Relaxed structures from a DFT study of interstitial H in amorphous In-Ga oxide (In:Ga = 2:1)

They can include metastable forms and reference structures, such as a clean host or a free molecule. Learned potentials proposed many of the starting structures, and made any amorphous part.

A periodic cell (Ga24HIn48O108, charge +1), relaxed in HSE06:
181
Lattice="13.109 0 0 0 13.109 0 0 0 13.109" pbc="T T T"
O 6.378 0.934 0.12
In 10.478 1.109 0.098
O 5.612 6.631 0.076
O 8.036 8.301 0.071
O 1.61 9.852 0.239
In 3.713 10.178 0.203
In 0.309 11.437 0.424
O 8.916 12.657 0.511
In 4.363 0.854 0.576
O 0.966 5.014 0.599
O 8.787 2.183 0.743
O 4.259 3.002 0.734
O 7.135 4.283 0.786
O 10.848 4.558 0.944
O 3.553 12.111 0.908
O 0.985 2.111 0.996
Ga 10.595 9.176 0.974
O 11.376 7.483 1.056
In 7.084 10.003 1.097
In 12.715 3.759 1.495
In 0.501 7.124 1.452
O 5.014 9.39 1.645
In 9.06 3.989 1.745
In 2.726 4.561 1.657
H 7.411 7.71 1.739
O 11.918 10.333 1.651
O 9.162 10.079 1.838
In 7.525 0.551 1.867
Ga 5.711 3.698 1.86
In 4.743 7.256 1.879
O 2.609 6.802 1.968
In 10.349 11.918 2.028
O 6.447 11.768 2.069
O 11.291 0.666 2.152
O 0.979 12.342 2.181
O 8.978 6.026 2.335
O 4.6 5.052 2.434
O 6.846 7.681 2.533
Ga 2.769 12.411 2.555
In 0.25 1.144 2.66
O 12.56 5.736 2.697
Ga 10.791 6.521 2.677
O 3.732 0.876 2.77
O 6.314 2.245 2.922
O 0.71 8.515 2.994
O 1.649 3.611 3.136
O 12.072 2.891 3.31
O 8.866 0.076 3.429
O 10.403 8.285 3.404
O 9.2 3.184 3.584
Ga 7.723 6.443 3.631
In 12.537 9.934 3.706
In 5.495 10.844 3.691
O 3.388 11.143 3.727
O 6.629 4.965 3.816
Ga 9.372 9.816 3.812
In 2.253 7.493 3.925
In 10.413 1.589 3.952
O 10.761 11.075 4
O 4.33 7.164 4.147
O 7.647 10.448 4.233
O 1.067 1.047 4.518
In 4.898 1.268 4.462
In 12.459 4.609 4.518
Ga 4.836 5.359 4.464
O 10.739 5.84 4.507
In 7.508 3.244 4.648
Ga 2.127 2.73 4.699
O 0.622 11.341 4.84
O 3.761 3.964 4.972
O 5.847 12.582 4.99
Ga 2.339 10.783 5.219
O 1.222 6.344 5.294
O 7.779 7.198 5.264
In 8.003 12.43 5.267
In 10.477 7.592 5.49
O 2.45 8.943 5.492
O 11.529 0.903 5.576
O 12.179 8.884 5.628
O 5.286 9.717 5.561
O 9.442 9.387 5.73
Ga 0.073 12.968 5.725
O 3.324 1.686 5.849
O 6.054 2.398 5.848
O 0.851 3.645 5.805
O 8.75 1.468 5.854
In 7.374 9.276 6.059
O 11.312 3.791 6.173
O 7.961 4.497 6.336
O 5.274 5.888 6.269
In 4.449 7.942 6.392
In 0.807 8.098 6.616
In 11.044 10.505 6.62
O 3.028 11.678 6.659
O 9.577 12.009 6.678
Ga 1.311 5.156 6.788
Ga 7.057 6.133 6.768
Ga 10.119 0.62 6.957
In 4.237 3.39 6.99
O 7.161 11.222 7.02
In 5.118 11.542 7.016
In 12.56 2.506 7.125
O 12.353 11.979 7.149
O 0.81 0.881 7.238
In 9.872 4.755 7.17
O 9.629 6.871 7.216
O 6.511 7.969 7.444
In 7.479 2.376 7.47
In 2.865 0.505 7.642
O 0.126 6.379 7.57
O 2.891 4.939 7.673
O 0.763 9.714 7.849
O 3.063 7.756 7.966
O 4.933 0.319 8.06
O 11.181 1.346 8.306
O 8.495 0.653 8.358
O 5.814 3.296 8.403
O 10.78 9.334 8.351
O 0.351 3.848 8.522
O 8.901 3.442 8.628
O 4.545 10.226 8.583
O 3.091 2.342 8.705
O 7.121 5.856 8.739
Ga 10.272 7.586 8.818
In 2.535 10.162 8.789
In 8.048 11.732 8.838
In 12.999 12.927 8.924
O 10.652 5.504 9.047
Ga 3.03 6.226 8.993
Ga 7.002 7.809 9.254
O 2.112 12.286 9.317
In 12.715 5.656 9.435
Ga 1.534 2.836 9.498
In 12.563 9.535 9.473
O 7.462 9.737 9.528
Ga 5.967 4.62 9.72
In 9.585 1.822 9.814
In 5.421 1.101 9.955
O 8.792 7.566 9.997
O 11.825 7.627 10.021
O 0.461 1.447 10.079
In 8.919 5.166 10.122
O 4.447 5.675 10.108
O 12.145 11.458 10.119
O 6.378 12.277 10.144
O 1.588 6.096 10.166
O 1.33 9.462 10.396
In 5.548 10.264 10.437
O 5.765 8.041 10.63
O 7.638 1.383 10.834
O 9.154 11.434 10.757
O 5.497 3.033 10.951
Ga 2.718 12.498 11.1
O 10.57 0.674 11.158
O 7.155 4.925 11.213
O 1.755 3.43 11.297
O 9.54 3.403 11.297
Ga 10.852 11.971 11.278
In 8.586 9.37 11.354
O 3.798 10.999 11.377
O 3.827 0.879 11.497
O 12.342 5.197 11.499
Ga 4.574 6.883 11.677
In 3.767 3.543 11.822
Ga 1.345 5.44 11.922
Ga 1.695 8.643 11.933
In 7.571 12.624 11.919
In 11.375 7.177 12.029
In 0.566 1.651 12.137
O 9.649 5.924 12.068
In 7.409 2.875 12.228
Ga 10.92 4.195 12.225
O 3.47 8.273 12.205
O 10.559 9.214 12.211
O 6.881 10.617 12.243
O 1.252 12.764 12.175
O 3.226 5.435 12.481
O 0.543 7.312 12.463
O 11.889 2.604 12.74
In 7.633 6.29 12.826
O 11.537 12.205 12.986

A periodic cell (Ga24HIn48O108, charge -1), relaxed in r2SCAN:
181
Lattice="13.109 0 0 0 13.109 0 0 0 13.109" pbc="T T T"
In 3.635 10.272 0.042
O 6.331 0.904 0.145
In 10.455 1.141 0.12
O 1.587 9.776 0.189
In 0.279 11.37 0.425
O 8.912 12.668 0.488
In 4.304 0.906 0.629
O 0.975 5.07 0.626
O 8.772 2.178 0.798
O 4.264 3.071 0.813
O 7.132 4.274 0.847
O 5.089 9.213 0.864
Ga 10.462 9.151 0.874
O 1.037 2.083 1.047
O 11.376 7.517 1.003
O 3.49 12.133 0.956
O 10.876 4.635 1.082
In 7.089 9.758 1.083
In 0.545 7.231 1.444
In 12.788 3.788 1.577
O 11.864 10.273 1.624
In 2.758 4.646 1.669
In 4.805 7.344 1.732
In 9.053 3.973 1.804
O 9.137 10.112 1.837
In 7.449 0.42 1.883
Ga 5.72 3.772 1.958
O 2.679 6.908 1.978
O 6.412 11.624 2.026
In 10.339 11.902 2.013
O 8.879 6.08 2.15
O 11.246 0.673 2.191
O 0.899 12.293 2.206
O 6.739 7.819 2.424
O 4.608 5.186 2.467
Ga 10.768 6.465 2.536
Ga 2.691 12.474 2.599
In 0.187 1.116 2.679
O 12.621 5.848 2.694
O 3.637 0.97 2.77
O 6.287 2.241 2.962
O 0.792 8.605 2.999
O 1.588 3.726 3.142
H 4.541 9.2 3.198
O 10.316 8.242 3.348
O 8.837 0.048 3.433
O 12.076 2.898 3.361
Ga 7.59 6.594 3.452
O 9.206 3.209 3.649
O 6.655 4.967 3.74
In 12.49 9.909 3.679
In 5.409 10.727 3.687
Ga 9.321 9.792 3.791
O 3.323 11.409 3.915
In 10.376 1.586 3.996
In 2.342 7.571 3.951
O 10.727 11.05 4.026
O 10.672 5.757 4.349
O 7.62 10.426 4.263
O 1.103 1.034 4.509
In 4.865 1.264 4.468
In 12.537 4.698 4.498
Ga 4.856 5.292 4.513
O 4.244 7.036 4.64
Ga 2.153 2.725 4.654
In 7.471 3.25 4.651
O 3.843 3.776 4.791
O 0.524 11.336 4.887
O 5.821 12.558 4.955
O 1.187 6.34 5.241
O 7.753 7.125 5.205
Ga 2.257 10.839 5.288
In 7.972 12.398 5.27
In 10.359 7.496 5.379
O 2.399 9 5.545
O 11.554 0.914 5.592
O 12.113 8.81 5.583
O 9.409 9.332 5.731
O 5.261 9.772 5.728
O 0.914 3.636 5.801
Ga 0.056 12.965 5.753
O 8.822 1.437 5.858
O 3.324 1.681 5.911
O 6.097 2.323 5.899
In 7.339 9.236 6.07
O 11.398 3.875 6.169
O 8.046 4.402 6.359
O 5.403 5.331 6.354
In 4.36 8.072 6.529
In 0.743 8.09 6.602
In 11.038 10.467 6.57
Ga 7.075 6.014 6.743
O 9.574 11.975 6.705
Ga 1.354 5.168 6.756
O 2.936 11.638 6.799
Ga 10.161 0.576 6.99
In 4.375 3.418 6.959
O 7.158 11.234 7.015
In 5.097 11.546 7.024
In 12.601 2.529 7.096
O 0.803 0.881 7.245
In 9.92 4.716 7.221
O 9.624 6.829 7.189
O 12.292 11.991 7.185
O 6.451 7.825 7.397
In 7.564 2.364 7.483
O 0.125 6.34 7.549
O 2.928 4.915 7.639
In 2.859 0.544 7.673
O 0.717 9.725 7.822
O 2.991 7.713 8.028
O 4.92 0.298 8.06
O 11.223 1.37 8.32
O 10.731 9.343 8.348
O 8.569 0.656 8.386
O 5.886 3.139 8.533
O 0.392 3.829 8.541
O 4.532 10.149 8.572
O 8.96 3.435 8.692
O 7.172 5.79 8.748
O 3.152 2.35 8.807
Ga 10.308 7.561 8.771
In 2.497 10.261 8.775
In 8.094 11.729 8.804
Ga 3.058 6.162 9.012
In 12.944 12.987 8.952
O 10.682 5.508 9.069
Ga 7.049 7.746 9.212
O 2.058 12.363 9.33
In 12.748 5.628 9.436
O 7.502 9.707 9.419
In 12.517 9.586 9.458
Ga 1.569 2.844 9.552
Ga 6.047 4.564 9.789
In 5.431 1.167 9.923
In 9.626 1.823 9.88
O 8.843 7.538 9.963
O 11.881 7.622 9.961
O 0.47 1.475 10.132
O 4.488 5.609 10.106
O 12.136 11.496 10.142
O 6.383 12.293 10.111
In 8.961 5.177 10.198
O 1.611 6.069 10.171
O 1.271 9.593 10.391
In 5.579 10.238 10.418
O 5.838 8.027 10.576
O 9.178 11.481 10.719
O 7.692 1.381 10.888
O 5.532 3.031 11.051
Ga 2.679 12.598 11.09
O 10.709 0.703 11.183
O 7.216 4.921 11.278
In 8.659 9.393 11.25
O 3.797 11.119 11.264
Ga 10.858 11.97 11.329
O 9.602 3.399 11.384
O 1.744 3.45 11.355
O 3.773 0.976 11.541
O 12.384 5.185 11.514
Ga 4.649 6.897 11.611
Ga 1.684 8.605 11.813
In 3.778 3.556 11.873
Ga 1.349 5.424 11.938
O 3.453 8.271 11.869
In 7.527 12.591 11.928
In 11.436 7.228 11.982
O 9.744 5.929 12.111
O 10.699 9.328 12.1
In 0.539 1.655 12.194
O 6.961 10.551 12.179
O 1.22 12.749 12.204
In 7.412 2.887 12.288
Ga 10.941 4.266 12.325
O 0.546 7.312 12.433
O 3.226 5.458 12.518
O 11.899 2.662 12.87
O 11.522 12.224 13.044
In 7.757 6.353 13.101
O 5.681 6.535 13.085
O 8.383 8.343 13.096

A periodic cell (Ga24HIn48O108, charge -1), relaxed in HSE06:
181
Lattice="13.109 0 0 0 13.109 0 0 0 13.109" pbc="T T T"
O 6.416 0.943 0.1
In 10.468 1.103 0.123
In 7.584 6.414 0.17
O 1.567 9.781 0.166
In 0.308 11.39 0.406
O 8.968 12.659 0.526
In 4.44 0.77 0.623
O 0.795 5.031 0.667
O 8.784 2.18 0.775
O 4.303 2.891 0.772
O 3.537 12.052 0.803
O 7.122 4.268 0.866
O 0.968 2.069 0.979
O 10.84 4.528 1.004
Ga 10.566 9.197 0.98
O 11.336 7.498 1.103
In 6.957 9.816 1.143
O 4.874 9.171 1.193
In 12.675 3.685 1.545
In 0.439 7.078 1.494
In 2.662 4.519 1.603
In 4.671 7.13 1.638
O 11.902 10.359 1.674
In 9.052 3.967 1.799
In 7.529 0.519 1.877
Ga 5.676 3.672 1.905
O 9.176 10.078 1.915
O 2.567 6.772 1.959
O 6.41 11.829 2.004
O 6.708 7.204 2.061
In 10.334 11.915 2.085
O 11.337 0.633 2.172
O 1.027 12.278 2.159
O 4.518 5 2.448
O 8.989 6.002 2.376
Ga 2.83 12.289 2.489
In 0.31 1.078 2.65
Ga 10.753 6.54 2.745
O 3.748 0.772 2.758
O 12.497 5.749 2.807
O 6.297 2.217 2.965
O 0.727 8.536 2.969
H 6.414 9.335 2.976
O 1.635 3.532 3.094
O 8.904 0.081 3.44
O 12.051 2.849 3.353
Ga 7.544 6.502 3.492
O 10.456 8.298 3.481
O 9.202 3.164 3.641
In 12.569 9.939 3.72
In 5.622 10.831 3.707
O 3.46 11.067 3.687
O 6.563 4.934 3.839
In 2.308 7.577 3.892
Ga 9.416 9.838 3.868
In 10.419 1.555 3.966
O 10.822 11.084 4.098
O 4.32 7.181 4.231
O 7.811 10.641 4.386
O 1.04 1.073 4.535
In 4.887 1.239 4.46
Ga 4.789 5.38 4.466
In 12.32 4.555 4.558
O 10.667 5.824 4.599
Ga 2.103 2.768 4.708
In 7.481 3.263 4.658
O 0.668 11.367 4.815
O 3.659 4.041 5.019
O 5.855 12.594 5.006
O 7.66 7.25 5.144
Ga 2.395 10.825 5.193
O 1.326 6.451 5.318
In 8.016 12.505 5.356
In 10.537 7.601 5.544
O 2.481 9.001 5.494
O 11.507 0.874 5.61
O 12.234 8.893 5.654
O 5.306 9.755 5.651
Ga 0.086 12.976 5.721
O 3.32 1.725 5.828
O 0.797 3.7 5.792
O 9.468 9.359 5.785
O 8.742 1.435 5.88
O 6.035 2.409 5.867
In 7.389 9.325 6.067
O 11.228 3.73 6.219
O 7.939 4.508 6.347
O 5.26 5.851 6.311
In 4.449 7.949 6.377
In 0.88 8.134 6.65
In 11.063 10.522 6.603
O 3.063 11.782 6.591
Ga 1.337 5.221 6.719
Ga 7.052 6.164 6.729
O 9.595 12.003 6.888
Ga 10.117 0.647 7.013
In 4.242 3.45 6.993
O 7.161 11.284 7.05
In 5.121 11.565 7.017
O 12.41 11.957 7.128
O 0.808 0.911 7.228
In 12.55 2.516 7.157
In 9.831 4.771 7.215
O 9.564 6.878 7.214
O 6.557 7.974 7.419
In 7.464 2.429 7.494
In 2.875 0.544 7.626
O 0.121 6.385 7.56
O 2.837 4.931 7.707
O 0.819 9.742 7.885
O 3.046 7.748 7.972
O 4.93 0.345 8.087
O 11.188 1.353 8.346
O 10.815 9.295 8.31
O 8.481 0.728 8.385
O 5.799 3.334 8.42
O 0.286 3.828 8.572
O 4.55 10.241 8.57
O 3.057 2.366 8.696
O 8.886 3.476 8.659
O 7.126 5.888 8.758
Ga 10.288 7.566 8.813
In 8.151 11.768 8.812
In 2.561 10.167 8.906
In 13.014 12.909 8.898
Ga 2.982 6.223 9.015
O 10.626 5.542 9.072
Ga 7.09 7.838 9.205
O 2.101 12.313 9.285
In 12.708 5.659 9.437
Ga 1.496 2.818 9.501
In 12.548 9.539 9.455
O 7.557 9.781 9.476
Ga 5.982 4.637 9.766
In 9.576 1.871 9.852
In 5.473 1.121 9.964
O 8.835 7.59 10.004
O 11.836 7.626 10.038
O 0.448 1.403 10.071
O 4.437 5.715 10.089
O 12.107 11.465 10.071
O 6.441 12.314 10.127
In 8.901 5.254 10.234
O 1.568 6.068 10.222
O 1.262 9.49 10.427
In 5.628 10.347 10.383
O 5.832 8.169 10.523
O 9.175 11.471 10.777
O 7.649 1.412 10.871
O 5.46 3.033 10.949
Ga 2.703 12.559 11.063
O 10.585 0.706 11.169
O 7.15 4.893 11.244
O 3.756 11.019 11.203
O 1.684 3.354 11.304
O 9.546 3.434 11.326
In 8.613 9.416 11.345
Ga 10.875 12.003 11.281
O 3.832 0.903 11.501
O 12.334 5.152 11.488
Ga 4.704 7.022 11.45
In 3.718 3.38 11.876
O 3.382 8.188 11.925
Ga 1.599 8.522 11.881
Ga 1.257 5.31 11.962
In 7.58 12.619 11.955
In 0.492 1.603 12.129
In 11.349 7.196 12.054
In 7.398 2.934 12.243
O 9.651 5.943 12.168
O 10.622 9.261 12.214
O 1.241 12.739 12.153
Ga 10.899 4.226 12.279
O 6.853 10.637 12.26
O 0.451 7.263 12.494
O 3.057 5.166 12.644
O 11.866 2.601 12.774
O 5.516 6.453 12.939
O 11.59 12.235 12.964
O 8.12 8.397 13.093
In 3.633 10.143 13.087

A periodic cell (Ga24HIn48O108, charge -1), relaxed in r2SCAN:
181
Lattice="13.109 0 0 0 13.109 0 0 0 13.109" pbc="T T T"
O 5.627 6.682 -0.001
O 8.385 8.414 0.048
In 10.466 1.155 0.109
O 6.34 0.946 0.153
In 7.713 6.442 0.179
O 1.673 9.688 0.184
In 3.76 10.213 0.334
In 0.317 11.292 0.395
O 8.94 12.687 0.509
In 4.296 0.911 0.55
O 0.921 5.043 0.593
O 4.263 3.063 0.709
O 8.767 2.191 0.792
O 7.126 4.306 0.84
Ga 10.483 9.146 0.881
O 3.51 12.142 0.946
O 1.054 2.057 1.042
O 11.393 7.499 0.991
O 10.885 4.604 1.092
In 7.105 9.793 1.21
In 0.539 7.237 1.369
In 12.787 3.76 1.592
In 2.738 4.619 1.596
O 11.899 10.253 1.606
In 9.05 3.978 1.798
In 7.507 0.52 1.892
Ga 5.693 3.716 1.88
O 2.627 6.844 1.948
In 4.757 7.325 1.851
O 9.175 10.131 1.858
O 4.999 9.503 1.954
O 6.495 11.748 2.038
In 10.393 11.915 1.989
O 11.264 0.701 2.182
O 8.942 6.067 2.201
O 6.826 7.656 2.243
O 0.931 12.262 2.175
O 4.597 5.095 2.442
Ga 10.822 6.473 2.568
Ga 2.714 12.463 2.596
In 0.21 1.083 2.665
O 12.658 5.846 2.707
O 3.675 0.942 2.774
O 6.293 2.268 2.954
O 0.773 8.582 2.954
O 1.645 3.695 3.13
O 10.382 8.265 3.35
O 12.112 2.907 3.398
O 8.871 0.098 3.46
Ga 7.635 6.584 3.473
O 9.206 3.221 3.65
In 12.511 9.893 3.682
In 5.465 10.838 3.657
O 6.648 5.018 3.793
Ga 9.383 9.821 3.796
O 3.352 11.224 3.78
In 2.208 7.436 3.928
In 10.409 1.616 4.002
O 10.779 11.083 3.999
O 4.287 7.158 4.228
O 7.645 10.44 4.218
Ga 4.847 5.364 4.449
O 10.702 5.78 4.378
O 1.105 1.009 4.5
In 4.883 1.286 4.474
In 12.551 4.72 4.548
Ga 2.142 2.739 4.671
In 7.479 3.29 4.663
O 0.579 11.315 4.857
O 3.778 3.956 4.954
O 5.83 12.582 4.981
O 7.789 7.22 5.175
Ga 2.3 10.762 5.23
O 1.165 6.268 5.3
In 7.993 12.429 5.265
In 10.396 7.519 5.403
O 2.396 8.921 5.475
O 11.56 0.914 5.606
O 12.148 8.812 5.599
O 5.258 9.715 5.578
O 9.447 9.369 5.71
Ga 0.082 12.939 5.74
O 0.908 3.621 5.83
O 8.785 1.482 5.891
O 3.317 1.702 5.871
O 6.054 2.401 5.871
In 7.366 9.282 6.035
O 11.356 3.873 6.195
O 5.3 5.829 6.282
O 7.96 4.498 6.357
In 4.41 7.911 6.378
In 0.777 8.051 6.634
In 11.061 10.473 6.591
Ga 7.087 6.142 6.741
O 2.983 11.637 6.694
O 9.59 11.993 6.654
Ga 1.326 5.108 6.903
Ga 10.127 0.593 6.997
In 4.229 3.481 7.023
O 7.157 11.231 7.014
In 5.093 11.501 7.007
In 12.568 2.484 7.07
O 0.818 0.857 7.236
In 9.847 4.695 7.236
O 9.608 6.836 7.187
O 12.338 11.97 7.167
O 6.534 7.95 7.421
In 7.468 2.33 7.496
In 2.871 0.506 7.65
O 0.054 6.327 7.561
O 2.932 5.053 7.759
O 2.974 7.791 7.924
O 0.701 9.677 7.858
O 4.947 0.294 8.046
O 11.192 1.359 8.323
O 8.521 0.623 8.387
O 5.819 3.267 8.428
O 10.707 9.351 8.353
O 0.372 3.799 8.489
O 4.543 10.201 8.604
O 3.111 2.351 8.731
O 8.864 3.411 8.686
O 7.148 5.862 8.742
Ga 10.282 7.57 8.77
In 2.51 10.102 8.791
In 8.033 11.733 8.858
In 12.989 12.951 8.949
O 10.594 5.482 9.086
Ga 3.009 6.411 9.204
Ga 7.064 7.797 9.23
O 2.105 12.278 9.307
In 12.65 5.566 9.423
In 12.486 9.579 9.491
O 7.491 9.747 9.498
Ga 1.561 2.859 9.55
Ga 6.04 4.587 9.723
In 9.594 1.821 9.875
O 11.847 7.602 9.95
In 5.347 1.057 9.975
O 8.842 7.566 9.99
O 0.474 1.463 10.113
O 1.498 5.808 10.113
O 12.035 11.507 10.079
O 4.473 5.525 10.167
O 6.345 12.252 10.187
In 8.907 5.218 10.268
O 1.204 9.734 10.465
In 5.537 10.221 10.473
O 5.889 8.043 10.636
O 3.171 7.779 10.792
O 9.123 11.48 10.814
O 7.712 1.333 10.912
O 5.499 2.924 10.991
Ga 2.677 12.393 11.105
O 10.693 0.713 11.18
O 7.134 4.862 11.25
In 8.637 9.398 11.306
Ga 10.836 11.986 11.34
O 1.795 3.384 11.366
O 9.582 3.41 11.381
O 3.741 10.879 11.407
O 3.792 0.755 11.502
O 12.3 5.204 11.526
Ga 4.632 6.929 11.579
Ga 1.812 8.616 11.737
In 3.826 3.73 11.758
Ga 1.306 5.453 11.928
In 11.399 7.209 11.971
In 7.498 12.575 12.002
O 10.699 9.307 12.103
In 0.584 1.62 12.181
In 7.389 2.885 12.249
O 9.652 5.949 12.187
O 1.206 12.682 12.175
Ga 10.919 4.243 12.347
O 6.822 10.534 12.323
O 0.604 7.325 12.361
O 3.18 5.512 12.564
O 11.924 2.649 12.852
H 3.991 8.469 12.973
O 11.548 12.213 13.042

A periodic cell (Ga24HIn48O108, charge -1), relaxed in HSE06:
181
Lattice="13.109 0 0 0 13.109 0 0 0 13.109" pbc="T T T"
In 10.46 1.092 0.077
O 6.346 0.986 0.151
O 1.703 9.721 0.203
In 7.673 6.553 0.3
In 3.796 10.211 0.322
In 0.316 11.287 0.415
In 4.31 0.921 0.525
O 8.922 12.674 0.534
O 0.903 5.034 0.619
O 8.804 2.194 0.745
O 4.293 3.057 0.706
O 7.143 4.304 0.84
Ga 10.586 9.201 0.91
O 3.58 12.138 0.921
O 10.93 4.52 0.967
O 11.386 7.507 1.04
O 1.093 2.058 1.055
In 7.118 9.997 1.132
In 0.522 7.171 1.412
In 12.805 3.744 1.625
In 2.751 4.604 1.589
In 9.101 3.99 1.719
O 11.948 10.281 1.653
In 4.753 7.311 1.797
In 7.528 0.576 1.883
Ga 5.721 3.722 1.896
O 5.119 9.498 1.929
O 9.211 10.104 1.858
O 2.629 6.836 1.968
In 10.373 11.927 2.017
O 6.512 11.818 2.076
O 0.989 12.283 2.144
O 11.297 0.682 2.168
O 6.812 7.425 2.191
O 9.02 6.036 2.285
O 4.596 5.08 2.449
In 0.239 1.065 2.646
Ga 2.768 12.444 2.557
O 12.599 5.796 2.731
Ga 10.828 6.541 2.677
O 3.705 0.92 2.769
O 6.309 2.252 2.952
O 0.721 8.516 2.994
O 1.655 3.696 3.12
O 12.108 2.907 3.405
O 10.435 8.299 3.418
O 8.885 0.108 3.452
Ga 7.639 6.498 3.505
O 9.203 3.194 3.574
In 5.482 10.833 3.649
In 12.502 9.877 3.723
O 3.363 11.166 3.72
O 6.635 4.958 3.824
Ga 9.389 9.829 3.809
In 2.225 7.444 3.937
In 10.423 1.613 3.964
O 10.776 11.086 3.993
O 4.285 7.167 4.234
O 7.652 10.442 4.212
O 1.067 1.036 4.501
In 4.899 1.278 4.462
Ga 4.843 5.373 4.451
O 10.731 5.836 4.48
In 12.492 4.691 4.585
Ga 2.119 2.764 4.67
In 7.525 3.261 4.668
O 0.579 11.331 4.823
O 3.732 4.015 4.987
O 5.838 12.58 4.957
O 7.787 7.229 5.165
Ga 2.299 10.764 5.183
In 7.989 12.441 5.248
O 1.184 6.302 5.323
In 10.399 7.563 5.48
O 2.385 8.932 5.478
O 11.532 0.928 5.596
O 12.14 8.848 5.646
O 5.263 9.715 5.57
O 9.434 9.394 5.732
Ga 0.051 12.952 5.72
O 3.311 1.728 5.833
O 0.881 3.647 5.835
O 8.747 1.499 5.878
O 6.053 2.409 5.854
In 7.361 9.31 6.031
O 11.339 3.88 6.254
O 7.966 4.513 6.344
O 5.311 5.866 6.276
In 4.425 7.907 6.371
In 0.769 8.062 6.627
In 11.031 10.497 6.635
O 3.001 11.677 6.595
O 9.584 12.025 6.619
Ga 7.097 6.161 6.731
Ga 1.35 5.136 6.881
Ga 10.101 0.625 6.978
In 4.224 3.466 6.992
O 7.144 11.259 7.006
In 5.076 11.492 6.975
In 12.56 2.497 7.104
O 12.355 11.959 7.149
O 0.793 0.862 7.225
O 9.592 6.838 7.218
In 9.822 4.707 7.278
O 6.549 7.986 7.406
In 7.457 2.338 7.5
In 2.828 0.477 7.565
O 0.095 6.336 7.593
O 2.923 5.001 7.787
O 3.03 7.764 7.944
O 0.736 9.628 7.909
O 4.888 0.281 7.967
O 11.187 1.352 8.307
O 10.758 9.308 8.347
O 8.519 0.649 8.38
O 5.79 3.275 8.396
O 0.364 3.774 8.538
O 4.522 10.242 8.599
O 3.126 2.264 8.747
O 8.854 3.402 8.664
O 7.138 5.903 8.726
Ga 10.28 7.557 8.803
In 2.521 10.03 8.858
In 7.965 11.806 8.864
In 13 12.918 8.94
O 10.579 5.514 9.122
Ga 3.005 6.379 9.21
Ga 7.06 7.843 9.206
O 2.092 12.227 9.282
In 12.656 5.572 9.433
In 12.502 9.533 9.517
O 7.47 9.82 9.501
Ga 1.571 2.815 9.556
Ga 6.057 4.604 9.647
In 5.067 1.068 9.885
In 9.638 1.847 9.865
O 8.816 7.624 9.976
O 11.821 7.591 10.026
O 12.027 11.47 10.047
O 0.506 1.406 10.117
O 1.497 5.804 10.139
O 6.294 12.386 10.147
O 4.491 5.525 10.171
In 8.922 5.259 10.362
In 5.538 10.312 10.45
O 1.2 9.696 10.504
O 5.871 8.115 10.586
O 3.158 7.758 10.837
O 9.113 11.486 10.809
O 7.909 1.357 11.011
O 5.439 2.812 10.981
Ga 2.621 12.324 11.093
O 10.738 0.701 11.153
O 7.126 4.71 11.156
O 9.726 3.481 11.289
In 8.627 9.425 11.287
Ga 10.838 11.983 11.304
O 1.836 3.341 11.355
O 3.71 10.831 11.383
O 3.7 0.695 11.513
O 12.306 5.219 11.531
Ga 4.688 6.975 11.51
In 3.854 3.757 11.761
Ga 1.812 8.604 11.796
Ga 1.316 5.483 11.96
In 11.309 7.15 12.034
In 7.491 12.655 11.963
O 10.648 9.252 12.15
In 0.683 1.585 12.187
O 1.173 12.637 12.174
In 7.321 2.859 12.252
Ga 11.1 4.054 12.294
O 9.469 6.088 12.253
O 6.713 10.708 12.288
O 0.611 7.316 12.421
O 3.146 5.461 12.606
O 12.002 2.508 12.843
O 5.595 6.638 13.049
H 3.973 8.453 13.049
O 11.511 12.138 13.028
O 8.147 8.549 13.098
